Relaxed surfaces of Cu3Si3Ge2P6 (I-43m)

Miller indices refer to the conventional cell with roughly a = 9.8 Å. A slab's termination, or an adsorbate's site, needn't be the most stable one. Unless it was free, the lattice is the bulk crystal's, which may come from another functional.

A (100) slab (18 Cu, 12 Ge, 36 P and 18 Si atoms), relaxed in r2SCAN with the first 37 atoms held:
84
Lattice="9.8475 0 0 0 9.8475 0 0 0 28.4687" pbc="T T F"
P 3.713 1.419 11.342
P 1.419 3.713 11.342
P 8.428 6.134 11.342
P 6.134 8.428 11.342
P 8.637 1.21 11.551
P 1.21 8.637 11.551
Cu 4.924 4.924 11.994
Ge 6.977 2.871 12.185
Ge 2.871 6.977 12.185
Si 4.924 0 12.594
Si 0 4.924 12.594
Ge 2.053 2.053 13.002
Ge 7.794 7.794 13.002
Cu 0 0 13.194
P 3.713 3.713 13.636
P 6.134 6.134 13.636
P 6.343 1.21 13.845
P 8.637 3.504 13.845
P 1.21 6.343 13.845
P 3.504 8.637 13.845
Cu 1.862 0 15.056
Cu 7.986 0 15.056
Cu 0 1.862 15.056
Si 4.924 2.462 15.056
Si 2.462 4.924 15.056
Si 7.386 4.924 15.056
Si 4.924 7.386 15.056
Cu 0 7.986 15.056
P 3.504 1.21 16.266
P 1.21 3.504 16.266
P 8.637 6.343 16.266
P 6.343 8.637 16.266
P 6.134 3.713 16.475
P 3.713 6.134 16.475
Cu 0 0 16.917
Ge 7.794 2.053 17.109
Ge 2.053 7.794 17.109
Si 4.681 0.336 7.414
Ge 8.036 1.785 7.422
Si 9.507 5.156 7.407
Ge 1.774 8.056 7.418
Cu 9.835 9.832 7.777
Ge 3.624 2.502 8.143
Ge 7.328 6.166 8.163
P 1.427 1.399 8.713
P 8.413 8.398 8.716
P 3.724 8.518 8.747
P 6.156 1.378 8.836
P 8.486 3.662 8.824
P 1.323 6.109 8.756
Cu 5.044 4.989 9.002
Si 0.022 2.486 10.104
Si 0.022 7.349 10.09
Si 2.498 9.819 10.091
Si 7.349 9.833 10.1
Cu 5.087 2.918 10.283
Cu 7.004 4.669 10.344
Cu 2.907 5.123 10.279
Cu 4.649 7.006 10.329
Si 4.924 0 17.57
Si 0 4.924 17.57
Ge 2.836 2.837 17.869
Ge 7.012 7.012 17.869
Cu 4.923 4.923 17.999
P 1.201 1.2 18.428
P 8.648 8.647 18.428
P 6.187 1.348 18.87
P 8.499 3.661 18.87
P 1.349 6.186 18.87
P 3.661 8.499 18.87
Cu 4.752 3.021 19.617
Cu 3.021 4.751 19.616
Cu 6.826 5.095 19.616
Cu 5.096 6.826 19.616
Si 2.374 0.173 20.021
Si 0.174 2.374 20.02
Si 9.675 7.473 20.021
Si 7.474 9.674 20.021
P 3.402 1.871 21.166
P 1.872 3.402 21.165
P 7.976 6.446 21.165
P 6.446 7.976 21.165
P 9.041 0.807 21.416
P 0.807 9.04 21.416

A (100) slab (18 Cu, 12 Ge, 36 P and 18 Si atoms), relaxed in r2SCAN:
84
Lattice="9.8475 0 0 0 9.8475 0 0 0 30.111" pbc="T T F"
Si 4.924 0 7.458
Ge 8.1 1.831 7.637
Ge 1.748 8.017 7.637
Cu 0 0 7.928
P 1.535 1.471 8.585
P 8.313 8.377 8.585
P 6.054 1.403 8.868
P 8.477 3.758 8.901
P 1.37 6.089 8.901
P 3.793 8.444 8.868
Si 2.473 0.042 10.03
Si 0.09 2.504 9.982
Si 9.757 7.343 9.982
Si 7.375 9.806 10.03
Cu 5.198 2.886 10.51
Cu 6.973 4.589 10.501
Cu 2.874 5.258 10.501
Cu 4.65 6.961 10.51
P 8.732 1.158 11.427
P 3.705 1.375 11.371
P 1.406 3.718 11.365
P 8.442 6.13 11.365
P 6.143 8.473 11.371
P 1.115 8.689 11.427
Cu 4.924 4.924 12.033
Ge 7.111 2.746 12.172
Ge 2.737 7.101 12.172
Si 4.924 0 12.626
Si 0 4.924 12.604
Ge 2.046 2.054 12.993
Ge 7.801 7.794 12.993
Cu 0 0 13.141
P 3.714 3.71 13.638
P 6.133 6.137 13.638
P 6.346 1.2 13.865
P 8.653 3.507 13.863
P 1.195 6.34 13.863
P 3.502 8.648 13.865
Cu 1.855 0 15.056
Cu 7.992 0 15.056
Cu 0 1.859 15.056
Si 4.924 2.48 15.056
Si 2.479 4.924 15.056
Si 7.369 4.924 15.056
Si 4.924 7.367 15.056
Cu 0 7.988 15.056
P 3.502 1.2 16.246
P 1.195 3.507 16.248
P 8.653 6.34 16.248
P 6.346 8.648 16.246
P 6.133 3.71 16.473
P 3.714 6.137 16.473
Cu 0 0 16.97
Ge 7.801 2.054 17.118
Ge 2.046 7.794 17.118
Si 4.924 0 17.485
Si 0 4.924 17.508
Ge 2.737 2.746 17.94
Ge 7.111 7.101 17.94
Cu 4.924 4.924 18.078
P 1.115 1.158 18.684
P 6.143 1.375 18.74
P 8.442 3.718 18.746
P 1.406 6.13 18.746
P 3.705 8.473 18.74
P 8.732 8.689 18.684
Cu 4.65 2.886 19.601
Cu 2.874 4.589 19.61
Cu 6.973 5.258 19.61
Cu 5.198 6.961 19.601
Si 7.375 0.042 20.081
Si 9.757 2.504 20.129
Si 0.09 7.343 20.129
Si 2.473 9.806 20.081
P 3.793 1.403 21.243
P 1.37 3.758 21.21
P 8.477 6.089 21.21
P 6.054 8.444 21.243
P 8.313 1.471 21.526
P 1.535 8.377 21.526
Cu 0 0 22.183
Ge 1.748 1.831 22.474
Ge 8.1 8.017 22.474
Si 4.924 0 22.653

A (110) slab (12 Cu, 8 Ge, 24 P and 12 Si atoms), relaxed in r2SCAN with the first 23 atoms held:
56
Lattice="8.5282 0 0 -2.8427 8.0404 0 0 0 26.7498" pbc="T T F"
P 3.468 2.095 10.699
P 0.819 3.968 10.699
Ge 4.028 5.697 11.13
Si 7.107 1.005 12.292
P 0.819 1.159 12.321
Si -1.421 7.035 12.292
P 6.264 3.084 12.411
P 0.819 6.933 12.411
Cu 3.918 3.26 12.717
Cu 1.768 4.78 12.717
Ge 4.028 0.668 14.033
Cu 1.768 2.5 14.033
Ge -0.713 4.02 14.033
Cu 3.918 5.541 14.033
P 6.264 5.893 14.033
P 3.468 7.87 14.033
Cu 3.918 3.26 15.35
Cu 1.768 4.78 15.35
P 0.819 1.159 15.745
P 6.264 3.084 15.655
P 0.819 6.933 15.655
Si 7.107 1.005 15.774
Si -1.421 7.035 15.774
P 3.557 1.936 6.898
P 0.639 3.999 6.898
Ge 5.199 0.203 7.275
Ge -1.542 4.97 7.275
Cu 1.316 1.861 7.572
Cu 4.734 6.694 7.744
Cu 7.544 0.954 8.591
P 6.477 3.005 8.621
P 0.674 7.109 8.621
Cu -1.615 7.43 8.591
Si 4.233 2.946 8.713
Si 1.366 4.973 8.713
P 3.599 5.09 8.805
Ge 1.204 1.703 10.021
P 6.327 6.098 10.43
P 3.641 7.998 10.43
Si 4.241 0.001 10.539
Si -1.412 3.999 10.539
Ge 3.955 5.593 17.051
P 3.56 2.111 17.366
P 0.804 4.06 17.366
Si 7.08 3.984 17.592
P 6.263 6.065 17.616
P 3.631 7.926 17.616
Si 1.396 8.003 17.592
Ge 1.268 1.793 18.009
Cu 7.637 1.201 18.968
Cu -1.413 7.6 18.968
Si 4.47 3.119 19.131
Si 1.45 5.254 19.131
P 6.636 3.115 19.597
P 3.607 5.101 19.581
P 0.725 7.295 19.597

A (211) slab (18 Cu, 12 Ge, 36 P and 18 Si atoms), relaxed in r2SCAN with the first 33 atoms held:
84
Lattice="8.5282 0 0 0 13.9264 0 0 0 27.1803" pbc="T T F"
Ge 4.028 4.06 11.246
Ge 4.028 9.867 11.246
P 6.264 6.963 11.443
P 6.311 3.334 11.665
P 6.311 10.593 11.665
Cu 4.61 0 12.07
P 0.819 5.341 12.483
P 0.819 8.585 12.483
Si 7.107 5.222 12.585
Si 7.107 8.704 12.585
P 0.578 1.622 12.654
P 0.578 12.304 12.654
Cu 6.76 1.317 12.83
Cu 6.76 12.61 12.83
P 3.468 6.963 13.42
P 3.662 3.334 13.538
P 3.662 10.593 13.538
Ge 2.129 0 13.59
Si 1.421 3.482 13.59
Si 1.421 10.445 13.59
Ge 1.185 6.963 14.258
Cu 4.61 1.317 14.35
Cu 4.61 12.61 14.35
Si 4.264 5.222 14.595
Si 4.264 8.704 14.595
P 6.505 5.251 14.749
P 6.505 8.675 14.749
Cu 6.76 0 15.11
Ge 6.871 2.903 15.266
Ge 6.871 11.023 15.266
P 0.578 0 15.463
P 0.626 3.629 15.686
P 0.626 10.297 15.686
P 3.752 0 7.096
Ge 1.605 2.551 7.519
P 3.639 3.666 7.465
P 3.639 10.26 7.465
Ge 1.605 11.376 7.519
Cu 1.616 0 7.667
P 6.223 5.11 8.218
P 6.223 8.816 8.218
Si 4.332 1.749 8.408
Si 4.332 12.177 8.408
P 6.57 1.636 8.469
P 6.57 12.291 8.469
Cu 4.075 5.336 9.07
Cu 4.075 8.59 9.07
Ge 7.081 6.963 9.232
Si 7.078 3.521 9.533
P 0.825 3.709 9.493
P 0.825 10.218 9.493
Si 7.078 10.405 9.533
P 0.565 0 9.593
Ge 6.783 0 10.21
Cu 2.002 5.517 10.49
Cu 2.002 8.409 10.49
P 3.69 1.708 10.645
Si 1.454 1.807 10.591
Si 1.454 12.12 10.591
P 3.69 12.219 10.645
Cu 3.959 6.963 11.124
Cu 7.724 6.963 15.677
Cu 1.248 5.687 16.431
Cu 1.248 8.24 16.431
P 3.685 1.682 16.489
P 3.685 12.245 16.489
Si 1.443 1.759 16.649
Si 1.443 12.167 16.649
P 3.499 5.296 16.735
P 3.499 8.631 16.735
P 6.349 0 17.554
Cu 7.007 5.727 17.58
Cu 7.007 8.2 17.58
P 6.312 3.588 17.65
P 6.312 10.338 17.65
Si 4.055 3.413 17.938
Ge 4.825 6.963 17.885
Si 4.055 10.514 17.938
Ge 3.941 0 18.195
Si 7.425 1.808 18.267
Si 7.425 12.118 18.267
P 0.972 2.119 18.845
P 0.972 11.807 18.845
Cu 1.543 0 19.061

A (211) slab (18 Cu, 12 Ge, 36 P and 18 Si atoms), relaxed in r2SCAN with the first 33 atoms held:
84
Lattice="8.5282 0 0 0 13.9264 0 0 0 27.1803" pbc="T T F"
Ge 4.028 4.06 11.246
Ge 4.028 9.867 11.246
P 6.264 6.963 11.443
P 6.311 3.334 11.665
P 6.311 10.593 11.665
Cu 4.61 0 12.07
P 0.819 5.341 12.483
P 0.819 8.585 12.483
Si 7.107 5.222 12.585
Si 7.107 8.704 12.585
P 0.578 1.622 12.654
P 0.578 12.304 12.654
Cu 6.76 1.317 12.83
Cu 6.76 12.61 12.83
P 3.468 6.963 13.42
P 3.662 3.334 13.538
P 3.662 10.593 13.538
Ge 2.129 0 13.59
Si 1.421 3.482 13.59
Si 1.421 10.445 13.59
Ge 1.185 6.963 14.258
Cu 4.61 1.317 14.35
Cu 4.61 12.61 14.35
Si 4.264 5.222 14.595
Si 4.264 8.704 14.595
P 6.505 5.251 14.749
P 6.505 8.675 14.749
Cu 6.76 0 15.11
Ge 6.871 2.903 15.266
Ge 6.871 11.023 15.266
P 0.578 0 15.463
P 0.626 3.629 15.686
P 0.626 10.297 15.686
P 3.745 0 7.105
Ge 1.571 2.531 7.504
P 3.602 3.651 7.478
P 3.602 10.276 7.478
Ge 1.571 11.396 7.504
Cu 1.602 0 7.659
P 6.217 5.072 8.178
P 6.217 8.855 8.178
Si 4.32 1.749 8.412
Si 4.32 12.177 8.412
P 6.56 1.635 8.465
P 6.56 12.291 8.465
Cu 4.086 5.322 9.066
Cu 4.086 8.604 9.066
Ge 6.885 6.963 9.195
Si 7.079 3.515 9.537
P 0.822 3.703 9.484
P 0.822 10.224 9.484
Si 7.079 10.412 9.537
P 0.56 0 9.592
Ge 6.778 0 10.206
Cu 2.022 5.485 10.501
Cu 2.022 8.442 10.501
P 3.688 1.704 10.649
Si 1.451 1.805 10.589
Si 1.451 12.122 10.589
P 3.688 12.222 10.649
Cu 3.96 6.963 11.118
Cu 7.724 6.963 15.677
Cu 1.244 5.687 16.434
Cu 1.244 8.24 16.434
P 3.686 1.68 16.486
P 3.686 12.246 16.486
Si 1.443 1.758 16.647
Si 1.443 12.168 16.647
P 3.496 5.298 16.736
P 3.496 8.628 16.736
P 6.35 0 17.559
P 6.315 3.59 17.646
Cu 7.011 5.728 17.583
Cu 7.011 8.198 17.583
P 6.315 10.336 17.646
Si 4.058 3.411 17.93
Ge 4.827 6.963 17.881
Si 4.058 10.515 17.93
Ge 3.941 0 18.194
Si 7.427 1.809 18.267
Si 7.427 12.117 18.267
P 0.975 2.118 18.844
P 0.975 11.808 18.844
Cu 1.547 0 19.062

A (111) slab (24 Cu, 16 Ge, 48 P and 24 Si atoms), relaxed in r2SCAN with the first 56 atoms held:
112
Lattice="13.9264 0 0 6.9632 12.0607 0 0 0 24.2195" pbc="T T F"
P 5.341 3.084 9.913
P 8.585 3.084 9.913
P 6.963 5.893 9.913
P 10.593 6.116 9.96
P 17.26 6.116 9.96
P 13.926 11.89 9.96
P 12.304 2.913 10.154
P 15.549 2.913 10.154
P 8.675 9.199 10.154
P 19.178 9.199 10.154
P 10.297 12.009 10.154
P 17.556 12.009 10.154
Cu 12.61 7.28 10.41
Cu 15.243 7.28 10.41
Cu 13.926 9.561 10.41
Ge 13.926 4.688 10.52
Ge 11.023 9.717 10.52
Ge 16.83 9.717 10.52
Si 5.222 1.005 10.756
Si 8.704 1.005 10.756
Si 3.482 4.02 10.756
Si 10.445 4.02 10.756
Si 5.222 7.035 10.756
Si 8.704 7.035 10.756
Cu 1.317 0.76 11.102
Cu 12.61 0.76 11.102
Cu 6.963 10.54 11.102
Ge 6.963 4.02 11.464
P 13.926 3.85 12.803
P 12.304 7.104 12.755
P 15.549 7.104 12.755
P 13.926 9.913 12.755
P 10.297 10.136 12.803
P 17.556 10.136 12.803
P 5.251 1.159 12.997
P 8.675 1.159 12.997
P 3.629 3.968 12.997
P 10.297 3.968 12.997
P 5.341 6.933 12.997
P 8.585 6.933 12.997
Cu 13.926 1.52 13.252
Cu 8.28 11.301 13.252
Cu 19.573 11.301 13.252
Ge 2.903 1.676 13.363
Ge 11.023 1.676 13.363
Ge 6.963 8.708 13.363
Si 12.186 5.025 13.599
Si 15.667 5.025 13.599
Si 10.445 8.04 13.599
Si 17.408 8.04 13.599
Si 12.186 11.056 13.599
Si 15.667 11.056 13.599
Cu 6.963 2.5 13.945
Cu 5.647 4.78 13.945
Cu 8.28 4.78 13.945
Ge 13.926 8.04 14.307
P 13.926 1.914 7.069
P 12.302 5.151 7.129
P 15.551 5.151 7.129
P 10.612 8.078 7.129
P 17.241 8.078 7.129
P 12.237 10.892 7.129
P 15.616 10.892 7.129
P 8.621 11.104 7.069
P 19.232 11.104 7.069
P 3.695 2.133 7.163
P 10.232 2.133 7.163
P 6.963 7.794 7.163
Ge 6.963 0.447 7.639
Ge 3.869 5.807 7.639
Ge 10.058 5.807 7.639
Cu 5.621 3.245 7.702
Cu 8.305 3.245 7.702
Cu 6.963 5.57 7.702
Si 12.166 3.059 7.867
Si 15.687 3.059 7.867
Si 8.732 9.006 7.867
Si 19.121 9.006 7.867
Si 10.493 12.056 7.867
Si 17.36 12.056 7.867
Ge 0 0 8.458
Cu 13.926 6.259 8.451
Cu 12.384 8.931 8.451
Cu 15.469 8.931 8.451
P 13.926 1.94 15.6
P 8.643 11.091 15.6
P 19.209 11.091 15.6
P 3.552 2.051 15.709
P 10.375 2.051 15.709
P 6.963 7.96 15.709
Cu 5.569 3.215 15.826
Cu 8.357 3.215 15.826
Cu 6.963 5.63 15.826
P 12.054 5.09 15.868
P 15.799 5.09 15.868
P 10.435 7.894 15.868
P 17.418 7.894 15.868
P 12.307 11.138 15.868
P 15.546 11.138 15.868
Ge 6.963 0.89 16.127
Ge 4.252 5.585 16.127
Ge 9.674 5.585 16.127
Cu 13.926 6.351 16.073
Cu 12.464 8.885 16.073
Cu 15.389 8.885 16.073
Si 3.418 0.003 16.62
Si 10.508 0.003 16.62
Si 1.712 2.958 16.62
Si 12.215 2.958 16.62
Si 5.257 9.099 16.62
Si 8.669 9.099 16.62
Ge 0 0 17.141

A (110) slab (24 Cu, 16 Ge, 48 P and 24 Si atoms), relaxed in r2SCAN:
112
Lattice="8.5282 0 0 -2.8427 16.0809 0 0 0 28.0664" pbc="T T F"
P 6.353 6.074 6.82
Ge -0.786 7.912 7.167
P 2.679 4.413 7.27
Ge 5.632 12.985 7.267
Cu 4.184 6.12 7.631
Cu 1.12 9.033 8.115
Si 1.338 13.295 8.271
P 3.491 0.863 8.441
P 6.276 2.901 8.55
Si 7.134 4.976 8.55
P 6.166 9.104 8.561
P 3.67 12.975 8.598
Si 3.972 3.064 8.692
P 0.985 5 8.703
P 0.639 11.136 8.742
Si -1.637 11.292 8.733
Cu 2.028 6.961 8.89
Cu 3.995 8.462 8.92
Cu 4.933 14.831 9.004
Cu 1.38 0.437 9.089
Ge -1.528 14.315 10.146
Ge 4.093 6.232 10.151
Si 4.218 0.018 10.365
P 6.483 0.025 10.398
Si 7.016 8.091 10.439
P 0.747 8.223 10.398
P 0.517 1.974 10.454
P 3.372 10.016 10.47
P 0.78 13.933 10.47
Si 1.434 3.995 10.622
P 6.439 5.925 10.582
Si 4.233 12.079 10.565
P 3.66 3.964 10.754
P -2.07 12.073 10.797
Ge 6.711 2.373 10.912
Ge 1.07 10.544 11.087
Si 1.405 1.043 12.298
P 3.658 1.066 12.327
Si 1.402 7.074 12.268
Si 4.208 9.048 12.319
Si 4.265 15.092 12.305
P 0.53 5.015 12.4
P 3.648 6.87 12.4
P 6.455 9.128 12.377
P 3.391 13.029 12.409
P -1.994 14.946 12.396
Cu 1.067 12.757 12.538
Cu 4.847 3.112 12.551
Cu 6.729 4.928 12.735
Cu -1.11 11.289 12.737
P 6.313 0.2 14.033
P 0.604 2.205 14.033
Cu 6.82 2.536 14.033
Ge 2.083 4.135 14.033
Cu 4.415 5.273 14.033
Ge 6.888 7.36 14.033
P 0.621 8.246 14.033
P 3.369 10.205 14.033
Cu 1.037 10.579 14.033
Ge 4.925 12.065 14.033
Cu -0.89 13.655 14.033
Ge 1.165 15.438 14.033
Cu 6.729 4.928 15.331
Cu -1.11 11.289 15.33
Cu 4.847 3.112 15.515
Cu 1.067 12.757 15.528
P 3.658 1.066 15.74
P 0.53 5.015 15.666
P 3.648 6.87 15.666
Si 4.208 9.048 15.748
P 6.455 9.128 15.69
P 3.391 13.029 15.657
P -1.994 14.946 15.671
Si 1.405 1.043 15.769
Si 1.402 7.074 15.798
Si 4.265 15.092 15.761
Ge 1.07 10.544 16.979
Ge 6.711 2.373 17.154
P 3.66 3.964 17.313
P -2.07 12.073 17.269
Si 1.434 3.995 17.444
P 6.439 5.925 17.485
Si 4.233 12.079 17.501
P 0.517 1.974 17.612
Si 7.016 8.091 17.628
P 3.372 10.016 17.596
P 0.78 13.933 17.596
Si 4.218 0.018 17.702
P 6.483 0.025 17.668
P 0.747 8.223 17.668
Ge 4.093 6.232 17.916
Ge -1.528 14.315 17.92
Cu 1.38 0.437 18.977
Cu 3.995 8.462 19.147
Cu 4.933 14.831 19.063
Cu 2.028 6.961 19.176
P 0.639 11.136 19.324
Si -1.637 11.292 19.334
Si 3.972 3.064 19.374
P 0.985 5 19.363
P 6.276 2.901 19.517
Si 7.134 4.976 19.517
P 6.166 9.104 19.505
P 3.67 12.975 19.468
P 3.491 0.863 19.625
Si 1.338 13.295 19.795
Cu 1.12 9.033 19.952
Cu 4.184 6.12 20.435
P 2.679 4.413 20.797
Ge 5.632 12.985 20.8
Ge -0.786 7.912 20.899
P 6.353 6.074 21.247
